Relaxed point defects in Ba3Bi2P4O16 (C2/c)

Each is one defect in a periodic cell, named by the atoms that it adds and removes. Nearby atoms may have rearranged, and its site needn't be the most stable one. Unless it was free, the lattice is the bulk crystal's, which may come from another functional.

One O vacancy (Ba12Bi8O63P16, charge +2), loosely relaxed in r2SCAN:
99
Lattice="-10.2367 -4.4006 -0.0206 -7.2322 4.4006 -8.2308 3.0045 -8.8011 -8.2103" pbc="T T T"
O -13.063 -8.043 -16.109
O -10.785 -6.983 -15.899
O -6.754 -6.056 -14.807
Ba -9.312 -4.925 -14.811
Ba -4.933 -3.956 -14.417
O -3.206 -6.151 -13.986
O -12.094 -5.123 -13.715
O -8.897 -7.467 -13.475
O -12.416 -7.552 -12.94
O -9.309 -2.654 -12.907
P -12.061 -6.143 -12.605
O -6.943 -3.526 -12.64
O -4.123 -7.737 -12.395
P -3.447 -6.315 -12.437
O -10.46 -6.08 -12.159
P -7.977 -2.516 -12.187
O -7.396 -1.05 -12.218
P -9.275 -7.178 -12.016
O -4.395 -5.236 -11.955
O -2.106 -6.281 -11.726
O -9.876 -8.415 -11.342
O -12.751 -5.65 -11.334
O -8.154 -6.604 -11.227
Bi -4.619 -9.403 -10.821
O -8.251 -11.381 -10.676
Bi -14.828 -4.849 -10.673
O -8.231 -2.683 -10.636
Ba -0.576 -8.198 -10.477
Ba -10.771 -3.795 -10.367
Ba -6.417 -4.835 -10.185
Ba -2.178 -3.924 -10.027
Bi -8.372 -9.248 -9.799
O -4.633 -2.682 -9.819
Bi -8.279 -0.471 -9.824
O -3.326 -8.152 -9.452
O -13.401 -3.857 -9.358
O -15.661 -2.919 -9.367
O -10.273 -1.267 -9.302
O -0.1 -5.611 -9.235
O -5.656 -7.273 -9.025
O -10.786 -6.304 -8.957
O -3.651 -5.711 -8.758
O -13.707 -1.37 -8.767
P -14.291 -2.744 -8.685
P -4.155 -7.119 -8.65
O -8.62 -5.084 -8.555
P -4.896 -11.361 -8.38
O -5.57 -9.943 -8.373
P -4.871 -2.515 -8.271
O -8.732 -7.618 -8.172
O -5.527 -1.084 -8.23
O -8.928 1.097 -8.175
P -9.502 -6.252 -8.145
P -9.527 2.553 -8.143
O -5.835 -3.575 -7.775
P -10.354 -1.659 -7.784
P 0.014 -6.074 -7.732
O -10.924 -3.039 -7.68
O -0.478 -7.492 -7.645
O -3.527 -2.574 -7.569
O -8.728 -10.307 -7.393
O -14.433 -3.138 -7.18
O -8.943 -1.481 -7.195
O -4.118 -7.561 -7.145
O -11.23 -0.558 -7.092
Bi -6.195 -8.272 -6.869
O -0.838 -5.073 -6.909
O -9.845 -6.099 -6.61
Bi -6.167 0.426 -6.582
Ba -12.362 -4.913 -6.377
Ba -7.969 -3.915 -6.136
Ba -13.886 -0.617 -6.032
Ba -3.608 -4.997 -5.932
O -6.219 -6.216 -5.814
Bi -9.819 0.509 -5.812
Bi -9.841 -8.182 -5.578
O -4.76 -0.635 -5.282
O -1.675 -3.121 -5.201
O -7.025 -1.592 -4.93
O -12.336 -2.5 -4.74
O -4.98 -3.102 -4.59
O -10.032 -3.492 -4.464
P -5.553 -1.723 -4.483
P -6.445 -6.402 -4.261
O -7.142 -7.821 -4.192
O -10.356 -0.978 -4.091
P -11.003 -2.42 -4.016
O -7.377 -5.308 -3.782
P -1.643 -2.665 -3.699
O -5.1 -6.382 -3.556
O -2.193 -1.278 -3.584
O -0.152 -2.798 -3.309
O -5.554 -1.271 -2.981
O -2.426 -3.735 -2.875
Ba -9.46 -4.88 -2.121
Ba -5.079 -3.875 -1.833
O -7.647 -2.763 -1.716
O -3.644 -1.761 -0.607
O -1.298 -0.823 -0.407

One Ba vacancy (Ba11Bi8O64P16, charge -2), loosely relaxed in r2SCAN:
99
Lattice="-10.2367 -4.4006 -0.0206 -7.2322 4.4006 -8.2308 3.0045 -8.8011 -8.2103" pbc="T T T"
O -13.061 -8.094 -16.104
O -10.788 -7.006 -15.887
O -6.763 -6.071 -14.818
Ba -9.365 -4.943 -14.613
Ba -4.941 -3.895 -14.382
Ba -10.877 -9.379 -14.116
O -12.054 -5.035 -13.555
O -8.88 -7.53 -13.472
O -14.356 -5.952 -13.115
O -12.343 -7.499 -13.036
O -9.366 -2.568 -12.943
P -12.85 -6.131 -12.758
O -7.065 -3.598 -12.701
O -4.236 -7.765 -12.516
P -3.492 -6.364 -12.548
O -7.363 -1.111 -12.254
P -8.032 -2.534 -12.218
O -4.418 -5.285 -12.05
P -8.787 -7.053 -11.971
O -2.123 -6.473 -11.93
O -9.349 -5.664 -11.863
O -7.267 -7.136 -11.688
O -12.787 -5.693 -11.262
O -9.544 -8.091 -11.118
Bi -4.665 -9.364 -10.872
Bi -4.587 -0.611 -10.843
O -8.277 -2.717 -10.671
Ba -0.622 -8.188 -10.495
Ba -10.848 -3.915 -10.455
Ba -6.332 -4.883 -10.259
O -4.716 -2.66 -9.858
Bi -8.298 -0.521 -9.77
Bi -8.398 -9.262 -9.679
O -3.371 -8.157 -9.498
O -13.564 -3.787 -9.442
O -0.128 -5.668 -9.302
O -10.353 -1.253 -9.339
O -5.708 -7.363 -9.044
O -5.615 1.594 -9
O -3.779 -5.722 -8.802
P -4.219 -7.139 -8.679
O -10.855 -6.002 -8.652
O -13.772 -1.345 -8.741
P -14.362 -2.723 -8.639
O -8.445 -5.27 -8.532
P -4.919 -11.368 -8.328
P -4.953 -2.477 -8.325
O -5.748 -1.115 -8.306
O -5.623 -9.984 -8.196
O -8.826 1.157 -8.233
P -9.53 2.554 -8.156
O -8.989 -7.711 -8.108
P -9.509 -6.229 -8.024
P -0.137 -6.108 -7.802
O -5.839 -3.615 -7.83
P -10.304 -1.674 -7.822
O -0.701 -7.501 -7.716
O -10.838 -3.072 -7.693
O -3.674 -2.386 -7.531
O -8.812 -1.542 -7.45
O -8.898 -10.388 -7.37
O -4.121 -7.589 -7.167
O -14.338 -3.178 -7.131
O -0.941 -5.089 -6.954
O -11.124 -0.628 -7.028
Bi -6.176 0.495 -6.756
Bi -6.147 -8.307 -6.685
O -9.66 -6.085 -6.457
Ba -12.313 -4.945 -6.409
Ba -3.606 -4.88 -6.163
Ba -7.947 -3.9 -6.169
O -6.292 2.664 -5.892
O -6.128 -6.101 -5.767
Bi 0.412 -3.917 -5.634
Bi -9.802 0.583 -5.631
O -4.847 -0.655 -5.34
O -1.633 -3.146 -5.221
O -7.11 -1.647 -4.874
O -12.33 -2.515 -4.698
O -5.022 -3.1 -4.62
O -10.055 -3.585 -4.472
P -5.61 -1.721 -4.515
O -7.111 -7.677 -4.188
P -6.396 -6.286 -4.225
O -10.282 -1.084 -4.086
P -10.983 -2.483 -3.991
O -7.32 -5.174 -3.746
P -1.606 -2.698 -3.713
O -2.161 -1.305 -3.607
O -5.074 -6.284 -3.482
O -0.126 -2.822 -3.304
O -5.582 -1.26 -3.011
O -2.416 -3.746 -2.901
O -11.226 -2.65 -2.45
Ba -9.479 -4.911 -2.083
Ba -5.109 -3.881 -1.857
O -7.705 -2.707 -1.676
O -3.648 -1.83 -0.623
O -1.381 -0.738 -0.408

One Ba vacancy (Ba11Bi8O64P16, charge -1, atomic moments summing to 0.9 μB), loosely relaxed in r2SCAN:
99
Lattice="-10.2367 -4.4006 -0.0206 -7.2322 4.4006 -8.2308 3.0045 -8.8011 -8.2103" pbc="T T T"
O -13.053 -8.105 -16.11
O -10.782 -7.009 -15.896
O -6.741 -6.082 -14.812
Ba -9.362 -4.956 -14.613
Ba -4.942 -3.873 -14.409
O -3.268 -6.124 -14.082
O -8.873 -7.532 -13.468
O -12.045 -5.043 -13.55
O -14.352 -5.944 -13.123
O -12.355 -7.51 -13.038
O -9.36 -2.593 -12.928
P -12.848 -6.138 -12.759
O -7.046 -3.61 -12.695
O -4.233 -7.739 -12.499
P -3.487 -6.361 -12.546
O -7.364 -1.124 -12.258
P -8.022 -2.554 -12.21
P -8.777 -7.055 -11.966
O -4.374 -5.259 -12.015
O -2.124 -6.442 -11.89
O -9.333 -5.664 -11.852
O -7.255 -7.14 -11.687
O -12.789 -5.703 -11.26
O -9.538 -8.09 -11.113
Bi -14.809 -4.985 -10.889
Bi -4.667 -9.383 -10.849
O -8.256 -2.729 -10.662
Ba -10.865 -3.875 -10.514
Ba -0.609 -8.231 -10.438
Ba -6.345 -4.9 -10.25
O -4.711 -2.677 -9.854
Bi -8.305 -0.515 -9.774
Bi -8.399 -9.286 -9.691
O -3.378 -8.154 -9.493
O -13.558 -3.778 -9.458
O -0.135 -5.673 -9.296
O -10.353 -1.253 -9.347
O -5.72 -7.373 -9.027
O -5.614 1.584 -9.005
O -3.801 -5.719 -8.793
O -13.776 -1.338 -8.758
P -4.229 -7.141 -8.669
O -10.836 -5.982 -8.684
P -14.356 -2.718 -8.651
O -8.465 -5.262 -8.533
P -4.914 -11.376 -8.331
P -4.948 -2.484 -8.332
O -5.728 -1.122 -8.305
O -5.623 -9.994 -8.198
O -8.797 1.163 -8.241
P -9.518 2.55 -8.151
O -8.998 -7.706 -8.118
P -9.507 -6.241 -8.011
P -0.144 -6.106 -7.795
O -5.826 -3.607 -7.803
P -10.297 -1.677 -7.831
O -0.696 -7.503 -7.7
O -10.824 -3.079 -7.701
O -3.651 -2.4 -7.552
O -8.805 -1.541 -7.46
O -8.907 -10.375 -7.358
O -4.122 -7.595 -7.159
O -14.333 -3.17 -7.142
O -11.118 -0.633 -7.032
O -0.954 -5.088 -6.949
Bi -6.167 0.498 -6.786
Bi -6.145 -8.327 -6.687
O -9.686 -6.075 -6.465
Ba -12.313 -4.903 -6.369
Ba -3.613 -4.921 -6.121
Ba -7.96 -3.881 -6.146
Ba -13.862 -0.546 -5.952
O -6.165 -6.104 -5.782
Bi 0.398 -3.942 -5.616
Bi -9.803 0.571 -5.629
O -4.854 -0.644 -5.353
O -1.641 -3.142 -5.223
O -7.121 -1.624 -4.872
O -12.348 -2.508 -4.706
O -5.036 -3.087 -4.639
O -10.083 -3.591 -4.48
P -5.617 -1.706 -4.522
O -7.111 -7.672 -4.172
P -6.408 -6.274 -4.238
O -10.293 -1.089 -4.078
P -11.004 -2.483 -3.996
O -7.334 -5.169 -3.753
P -1.614 -2.702 -3.713
O -2.161 -1.306 -3.6
O -5.071 -6.26 -3.517
O -0.135 -2.838 -3.303
O -5.581 -1.25 -3.017
O -2.427 -3.753 -2.908
O -11.246 -2.655 -2.455
Ba -9.485 -4.915 -2.084
Ba -5.108 -3.873 -1.866
O -7.706 -2.706 -1.681
O -3.64 -1.843 -0.611
O -1.388 -0.726 -0.406

One Bi vacancy (Ba12Bi7O64P16, charge -3), loosely relaxed in r2SCAN:
99
Lattice="-10.2367 -4.4006 -0.0206 -7.2322 4.4006 -8.2308 3.0045 -8.8011 -8.2103" pbc="T T T"
O -13.086 -8.028 -16.096
O -10.801 -6.971 -15.89
O -6.739 -6.127 -14.784
Ba -9.36 -4.929 -14.639
Ba -4.928 -3.862 -14.365
O -3.263 -6.073 -13.984
O -8.87 -7.568 -13.465
O -14.16 -5.884 -13.534
O -11.914 -4.98 -13.526
O -12.315 -7.504 -13.025
O -9.477 -2.615 -12.925
P -12.81 -6.082 -12.795
O -7.138 -3.547 -12.759
P -3.457 -6.256 -12.445
O -4.167 -7.647 -12.318
P -8.137 -2.542 -12.218
O -7.557 -1.083 -12.209
P -8.807 -7.1 -11.961
O -4.359 -5.143 -11.932
O -2.095 -6.248 -11.766
O -9.328 -5.696 -11.85
O -7.304 -7.233 -11.625
O -12.785 -5.768 -11.325
O -9.608 -8.118 -11.113
Bi -4.626 -9.255 -10.758
O -8.349 -2.764 -10.674
Ba -11.061 -3.905 -10.566
Ba -0.612 -8.218 -10.485
Ba -6.502 -4.895 -10.264
Ba -2.261 -3.734 -10.132
O -4.858 -2.863 -9.851
Bi -8.242 -0.58 -9.798
Bi -8.334 -9.325 -9.672
O -3.216 -8.211 -9.377
O -10.357 -1.273 -9.358
O -5.478 -7.246 -9.252
O -0.189 -5.57 -9.301
O -13.356 -3.709 -9.248
O -5.576 1.514 -8.926
O -3.477 -5.738 -8.755
O -10.878 -6.291 -8.732
O -13.895 -1.266 -8.744
P -4.074 -7.116 -8.647
O -8.589 -5.242 -8.551
P -14.293 -2.733 -8.619
P -4.924 -11.33 -8.353
P -5.003 -2.581 -8.361
O -5.597 -9.925 -8.27
O -5.79 -1.236 -8.175
O -8.794 1.136 -8.235
O -8.829 -7.726 -8.125
P -9.503 2.522 -8.126
P -9.521 -6.325 -8.047
P -10.282 -1.698 -7.853
P -0.099 -6.081 -7.81
O -0.666 -7.473 -7.733
O -5.836 -3.709 -7.725
O -10.775 -3.103 -7.668
O -3.624 -2.528 -7.683
O -8.81 -10.436 -7.563
O -8.793 -1.533 -7.483
O -4.118 -7.515 -7.146
O -14.329 -3.095 -7.052
O -11.106 -0.654 -7.039
O -0.817 -5.082 -6.887
Bi -6.127 0.503 -6.84
Bi -6.187 -8.352 -6.518
O -9.735 -6.148 -6.496
Ba -12.393 -4.965 -6.521
Ba -8.002 -3.874 -6.181
Ba -3.659 -4.903 -6.056
Ba -13.883 -0.551 -6.006
O -6.16 -5.958 -5.846
Bi -9.798 0.513 -5.622
Bi 0.467 -3.864 -5.39
O -4.832 -0.652 -5.338
O -1.663 -3.136 -5.211
O -7.127 -1.582 -4.879
O -12.377 -2.559 -4.685
O -5.069 -3.076 -4.589
P -5.637 -1.683 -4.509
O -7.138 -7.653 -4.428
O -10.101 -3.643 -4.44
P -6.474 -6.251 -4.337
O -10.331 -1.136 -4.087
P -11.028 -2.535 -3.984
O -7.433 -5.196 -3.797
P -1.659 -2.678 -3.712
O -5.159 -6.233 -3.561
O -2.213 -1.289 -3.605
O -0.15 -2.783 -3.342
O -5.579 -1.222 -3.004
O -2.42 -3.724 -2.865
O -11.269 -2.686 -2.432
Ba -9.412 -4.952 -2.02
Ba -5.126 -3.884 -1.871
O -7.697 -2.711 -1.688
O -3.625 -1.846 -0.588
O -1.362 -0.754 -0.366

One Bi vacancy (Ba12Bi7O64P16, charge -2, atomic moments summing to 0.9 μB), loosely relaxed in r2SCAN:
99
Lattice="-10.2367 -4.4006 -0.0206 -7.2322 4.4006 -8.2308 3.0045 -8.8011 -8.2103" pbc="T T T"
O -13.098 -8.02 -16.094
O -10.812 -6.966 -15.891
O -6.746 -6.138 -14.788
Ba -9.368 -4.953 -14.632
Ba -4.956 -3.875 -14.39
O -3.256 -6.064 -13.973
O -8.873 -7.583 -13.465
O -14.189 -5.908 -13.522
O -11.944 -4.99 -13.458
O -12.309 -7.51 -12.994
O -9.47 -2.639 -12.914
P -12.853 -6.106 -12.771
O -7.127 -3.553 -12.743
P -3.455 -6.244 -12.427
O -4.152 -7.638 -12.317
P -8.13 -2.549 -12.206
O -7.567 -1.084 -12.217
P -8.813 -7.137 -11.957
O -4.363 -5.134 -11.922
O -9.314 -5.726 -11.823
O -2.094 -6.226 -11.749
O -7.309 -7.276 -11.618
O -12.879 -5.818 -11.282
O -9.611 -8.16 -11.115
Bi -4.625 -9.253 -10.75
O -8.336 -2.767 -10.665
Ba -11.087 -3.924 -10.567
Ba -0.612 -8.234 -10.466
Ba -6.584 -4.972 -10.36
Ba -2.147 -3.815 -10.154
O -4.852 -2.871 -9.818
Bi -8.269 -0.547 -9.816
Bi -8.313 -9.351 -9.66
O -3.218 -8.197 -9.375
O -10.363 -1.269 -9.375
O -0.176 -5.6 -9.293
O -5.474 -7.221 -9.24
O -13.387 -3.716 -9.247
O -5.601 1.52 -8.902
O -10.851 -6.293 -8.757
O -13.917 -1.26 -8.764
O -3.461 -5.728 -8.716
P -4.071 -7.105 -8.631
P -14.309 -2.728 -8.618
O -8.562 -5.241 -8.544
P -4.937 -11.322 -8.353
O -5.604 -9.916 -8.268
P -4.941 -2.486 -8.315
O -5.749 -1.202 -8.16
O -8.803 1.134 -8.244
O -8.809 -7.727 -8.131
P -9.504 -6.327 -8.055
P -9.517 2.518 -8.131
P -10.281 -1.698 -7.872
P -0.087 -6.094 -7.796
O -5.775 -3.699 -7.845
O -0.645 -7.487 -7.699
O -10.767 -3.107 -7.692
O -3.576 -2.481 -7.673
O -8.796 -10.435 -7.558
O -8.795 -1.528 -7.494
O -4.118 -7.527 -7.132
O -11.111 -0.662 -7.053
O -14.332 -3.07 -7.043
O -0.806 -5.084 -6.886
Bi -6.141 0.597 -6.791
Bi -6.181 -8.353 -6.508
O -9.728 -6.145 -6.506
Ba -12.359 -4.9 -6.454
Ba -8.04 -3.862 -6.17
Ba -3.582 -4.982 -5.964
Ba -13.879 -0.53 -6.028
O -6.161 -5.923 -5.874
Bi -9.802 0.486 -5.633
Bi 0.472 -3.856 -5.392
O -4.843 -0.625 -5.347
O -1.657 -3.119 -5.223
O -7.142 -1.561 -4.905
O -5.089 -3.064 -4.66
O -12.381 -2.559 -4.693
O -10.12 -3.662 -4.461
P -5.653 -1.668 -4.536
O -7.122 -7.63 -4.448
P -6.464 -6.222 -4.361
O -10.323 -1.153 -4.1
P -11.032 -2.542 -3.993
O -7.425 -5.18 -3.806
P -1.664 -2.671 -3.721
O -5.14 -6.211 -3.598
O -2.216 -1.284 -3.604
O -0.16 -2.788 -3.335
O -5.588 -1.235 -3.023
O -2.438 -3.724 -2.891
O -11.266 -2.697 -2.441
Ba -9.414 -4.952 -2.018
Ba -5.145 -3.872 -1.885
O -7.709 -2.699 -1.689
O -3.64 -1.851 -0.591
O -1.377 -0.758 -0.374

One P vacancy (Ba12Bi8O64P15, charge -5), loosely relaxed in r2SCAN:
99
Lattice="-10.2367 -4.4006 -0.0206 -7.2322 4.4006 -8.2308 3.0045 -8.8011 -8.2103" pbc="T T T"
O -13.069 -8.088 -16.118
O -10.81 -6.959 -15.873
O -6.772 -6.092 -14.767
Ba -9.47 -4.907 -14.594
Ba -10.955 -9.297 -14.152
Ba -4.583 -3.627 -14.08
O -8.868 -7.555 -13.45
O -15.021 -5.359 -13.265
O -11.708 -4.567 -13.307
O -12.602 -8.05 -12.967
O -9.379 -2.608 -12.932
O -7.026 -3.497 -12.689
O -4.222 -7.833 -12.505
P -3.517 -6.413 -12.516
P -8.066 -2.522 -12.183
O -7.523 -1.046 -12.176
O -4.478 -5.395 -11.951
P -8.724 -7.12 -11.948
O -2.177 -6.496 -11.82
O -9.162 -5.691 -11.788
O -7.211 -7.294 -11.681
O -9.522 -8.112 -11.075
O -12.896 -5.696 -10.958
Bi -14.748 -5.01 -11.01
Bi -4.672 -9.221 -10.778
Ba -11.052 -3.954 -10.756
O -8.313 -2.732 -10.65
Ba -2.181 -3.762 -10.487
Ba -6.522 -4.952 -10.319
O -4.884 -2.825 -9.926
Bi -8.312 -0.491 -9.801
Bi -8.306 -9.354 -9.572
O -3.209 -8.226 -9.46
O -5.451 -7.289 -9.405
O -13.558 -3.58 -9.432
O -10.373 -1.252 -9.374
O -0.188 -5.612 -9.329
O -3.517 -5.697 -8.947
O -5.683 1.616 -8.88
P -4.062 -7.09 -8.758
O -10.847 -6.256 -8.736
O -13.948 -1.195 -8.707
O -8.471 -5.391 -8.581
P -14.4 -2.632 -8.606
P -4.997 -2.606 -8.392
P -4.957 -11.322 -8.293
O -5.714 -1.225 -8.259
O -8.825 1.156 -8.189
O -5.681 -9.966 -8.073
P -9.513 2.572 -8.098
O -8.945 -7.818 -8.01
P -9.514 -6.342 -8.02
O -0.738 -7.575 -7.853
P -0.105 -6.219 -7.875
P -10.323 -1.701 -7.874
O -5.86 -3.728 -7.821
O -8.804 -10.614 -7.682
O -10.847 -3.099 -7.718
O -3.627 -2.574 -7.729
O -8.837 -1.566 -7.478
O -4.092 -7.41 -7.266
O -14.33 -3.131 -7.105
O -11.138 -0.643 -7.078
O -0.752 -5.268 -6.851
Bi -6.152 0.466 -6.782
O -9.71 -6.046 -6.506
Ba -12.345 -5.014 -6.505
Bi -6.056 -8.473 -6.152
Ba -8.008 -3.915 -6.219
Ba -3.599 -4.949 -6.101
O -6.319 2.594 -5.842
O -6.148 -5.875 -5.682
Bi -9.799 0.535 -5.686
Bi -9.626 -8.456 -5.509
O -4.777 -0.645 -5.351
O -1.711 -3.153 -5.212
O -7.033 -1.672 -5.059
O -12.381 -2.587 -4.677
O -4.941 -3.08 -4.628
P -5.584 -1.723 -4.57
O -10.099 -3.654 -4.468
P -6.351 -6.029 -4.154
O -10.31 -1.155 -4.169
O -7.022 -7.429 -4.023
P -11.017 -2.531 -4.014
P -1.631 -2.688 -3.746
O -7.29 -4.941 -3.643
O -2.146 -1.275 -3.623
O -5.001 -5.982 -3.451
O -0.156 -2.814 -3.292
O -5.622 -1.266 -3.068
O -2.442 -3.689 -2.858
O -11.229 -2.664 -2.453
Ba -3.613 0.522 -2.323
Ba -9.474 -4.906 -2.029
Ba -5.14 -3.791 -1.795
O -7.751 -2.621 -1.637
O -3.626 -1.82 -0.588
O -1.362 -0.738 -0.364

One P vacancy (Ba12Bi8O64P15, charge -4, atomic moments summing to 0.8 μB), loosely relaxed in r2SCAN:
99
Lattice="-10.2367 -4.4006 -0.0206 -7.2322 4.4006 -8.2308 3.0045 -8.8011 -8.2103" pbc="T T T"
O -13.064 -8.099 -16.094
O -10.816 -6.981 -15.847
O -6.757 -6.092 -14.752
Ba -9.459 -4.91 -14.603
Ba -4.782 -3.702 -14.217
O -3.237 -6.104 -14.021
O -8.875 -7.575 -13.454
O -15.029 -5.417 -13.302
O -11.718 -4.65 -13.33
O -12.611 -7.915 -12.935
O -9.403 -2.609 -12.937
O -7.05 -3.502 -12.704
O -4.133 -7.749 -12.452
P -3.468 -6.324 -12.491
P -8.089 -2.527 -12.187
O -7.538 -1.055 -12.185
P -8.728 -7.121 -11.955
O -4.434 -5.287 -11.963
O -2.124 -6.322 -11.786
O -9.17 -5.695 -11.804
O -7.218 -7.296 -11.68
O -9.537 -8.108 -11.081
O -12.893 -5.795 -11.06
Bi -14.734 -5.074 -11.072
Bi -4.657 -9.217 -10.795
Ba -11.077 -3.982 -10.786
O -8.332 -2.74 -10.656
Ba -6.529 -4.94 -10.317
Ba -2.175 -3.738 -10.251
O -4.907 -2.811 -9.905
Bi -8.325 -0.497 -9.808
Bi -8.304 -9.346 -9.59
O -3.211 -8.219 -9.457
O -5.445 -7.302 -9.422
O -13.537 -3.649 -9.435
O -10.38 -1.253 -9.371
O -0.197 -5.604 -9.34
O -3.525 -5.702 -8.928
O -5.647 1.607 -8.892
P -4.072 -7.095 -8.744
O -10.857 -6.274 -8.736
O -13.884 -1.239 -8.724
O -8.488 -5.384 -8.594
P -14.362 -2.671 -8.627
P -5.003 -2.601 -8.367
P -4.956 -11.329 -8.282
O -5.719 -1.223 -8.195
O -8.824 1.161 -8.189
O -5.682 -9.978 -8.059
P -9.507 2.576 -8.086
O -8.941 -7.819 -8.029
P -9.516 -6.346 -8.028
P -0.11 -6.2 -7.883
P -10.34 -1.707 -7.874
O -0.73 -7.563 -7.847
O -5.853 -3.73 -7.797
O -8.809 -10.598 -7.689
O -10.867 -3.103 -7.721
O -3.614 -2.587 -7.737
O -8.863 -1.556 -7.455
O -4.11 -7.424 -7.257
O -14.294 -3.135 -7.109
O -11.161 -0.646 -7.074
O -0.765 -5.242 -6.872
Bi -6.116 0.49 -6.777
O -9.706 -6.059 -6.511
Ba -12.331 -5.02 -6.487
Bi -6.067 -8.507 -6.17
Ba -8.012 -3.906 -6.207
Ba -3.615 -4.957 -6.06
Ba -13.862 -0.554 -6.016
O -6.171 -5.9 -5.693
Bi -9.798 0.511 -5.688
Bi -9.641 -8.455 -5.506
O -4.763 -0.622 -5.333
O -1.7 -3.157 -5.207
O -7.037 -1.611 -5.06
O -12.382 -2.563 -4.694
O -4.97 -3.064 -4.644
P -5.589 -1.698 -4.567
O -10.117 -3.661 -4.473
P -6.365 -6.056 -4.165
O -10.303 -1.156 -4.165
O -7.023 -7.463 -4.032
P -11.02 -2.529 -4.018
P -1.632 -2.696 -3.738
O -7.305 -4.971 -3.643
O -2.152 -1.284 -3.613
O -5.007 -6.002 -3.474
O -0.159 -2.826 -3.279
O -5.617 -1.258 -3.06
O -2.451 -3.7 -2.859
O -11.244 -2.665 -2.461
Ba -3.611 0.537 -2.336
Ba -9.478 -4.914 -2.034
Ba -5.133 -3.797 -1.823
O -7.746 -2.612 -1.624
O -3.615 -1.804 -0.58
O -1.349 -0.723 -0.324

One interstitial O atom (Ba12Bi8O65P16, charge -2), loosely relaxed in r2SCAN:
101
Lattice="-10.2367 -4.4006 -0.0206 -7.2322 4.4006 -8.2308 3.0045 -8.8011 -8.2103" pbc="T T T"
O -13.05 -8.022 -16.059
O -10.737 -7.036 -15.854
O -6.684 -6.05 -14.81
Ba -9.318 -4.965 -14.558
Ba -4.855 -3.939 -14.272
O -3.107 -6.158 -13.969
O -8.735 -7.487 -13.522
O -11.844 -5.237 -13.472
O -14.242 -5.929 -13.137
O -9.265 -2.568 -12.91
O -12.399 -7.632 -12.778
P -12.769 -6.173 -12.702
O -7.037 -3.705 -12.586
O -4.05 -7.78 -12.419
P -3.398 -6.355 -12.43
O -7.254 -1.174 -12.156
P -7.949 -2.575 -12.138
P -8.891 -7.231 -11.973
O -4.402 -5.319 -11.972
O -9.532 -5.882 -11.784
O -2.074 -6.279 -11.691
O -9.681 -8.452 -11.456
O -7.454 -7.305 -11.403
O -12.778 -5.708 -11.193
Bi -14.818 -4.934 -10.9
Bi -4.634 -9.372 -10.839
Ba -10.849 -3.765 -10.573
O -8.254 -2.747 -10.607
Ba -0.529 -8.213 -10.485
Ba -6.451 -4.961 -10.219
Ba -1.976 -3.851 -9.961
O -4.661 -2.718 -9.91
Bi -8.252 -0.437 -9.882
Bi -8.243 -9.074 -9.599
O -3.381 -8.106 -9.545
O -13.556 -3.681 -9.524
O -10.301 -1.265 -9.352
O 0.187 -5.841 -9.152
O -9.663 -7.461 -9.104
O -5.64 -7.262 -8.86
O -3.692 -5.649 -8.886
O -5.599 1.633 -8.942
O -11.224 -5.671 -8.692
O -8.738 -5.116 -8.724
O -13.762 -1.288 -8.712
P -4.107 -7.075 -8.63
P -14.33 -2.675 -8.638
P -4.91 -2.521 -8.37
P -4.856 -11.353 -8.316
P -9.811 -6.126 -8.348
O -5.519 -1.073 -8.334
O -8.778 1.233 -8.293
O -5.489 -9.932 -8.241
P -9.501 2.614 -8.148
O -1.185 -7.413 -7.894
O -5.92 -3.542 -7.877
P -10.287 -1.628 -7.835
P -0.335 -6.195 -7.721
O -10.833 -3.006 -7.626
O -3.588 -2.612 -7.629
O -8.055 -8.646 -7.438
O -8.837 -1.442 -7.343
O -3.872 -7.454 -7.152
O -1.064 -4.89 -7.226
O -14.263 -3.178 -7.145
O -11.132 -0.515 -7.125
O -9.733 -6.346 -6.799
Bi -6.094 0.507 -6.757
Bi -6.049 -8.302 -6.67
O 0.778 -6.358 -6.7
Ba -12.311 -4.95 -6.313
Ba -8.068 -3.923 -6.247
Bi -9.66 -8.476 -5.884
Ba -3.568 -4.934 -5.937
Ba -13.767 -0.563 -5.888
O -6.235 -5.978 -5.797
Bi -9.749 0.489 -5.736
O -4.804 -0.676 -5.353
O -1.56 -3.112 -5.195
O -7.076 -1.666 -4.912
O -12.343 -2.564 -4.696
O -10.143 -3.758 -4.558
O -4.984 -3.096 -4.589
P -5.591 -1.728 -4.519
O -10.165 -1.235 -4.362
P -6.43 -6.206 -4.264
O -7.057 -7.646 -4.188
P -10.951 -2.552 -4.063
O -7.385 -5.161 -3.719
P -1.617 -2.741 -3.702
O -5.064 -6.163 -3.584
O -2.207 -1.361 -3.544
O -2.471 -3.857 -2.983
O -0.227 -2.879 -3.048
O -5.574 -1.248 -3.017
O -11.069 -2.627 -2.522
Ba -9.502 -4.879 -2.062
Ba -5.058 -3.844 -1.814
O -7.634 -2.726 -1.657
O -3.632 -1.786 -0.593
O -1.407 -0.624 -0.392
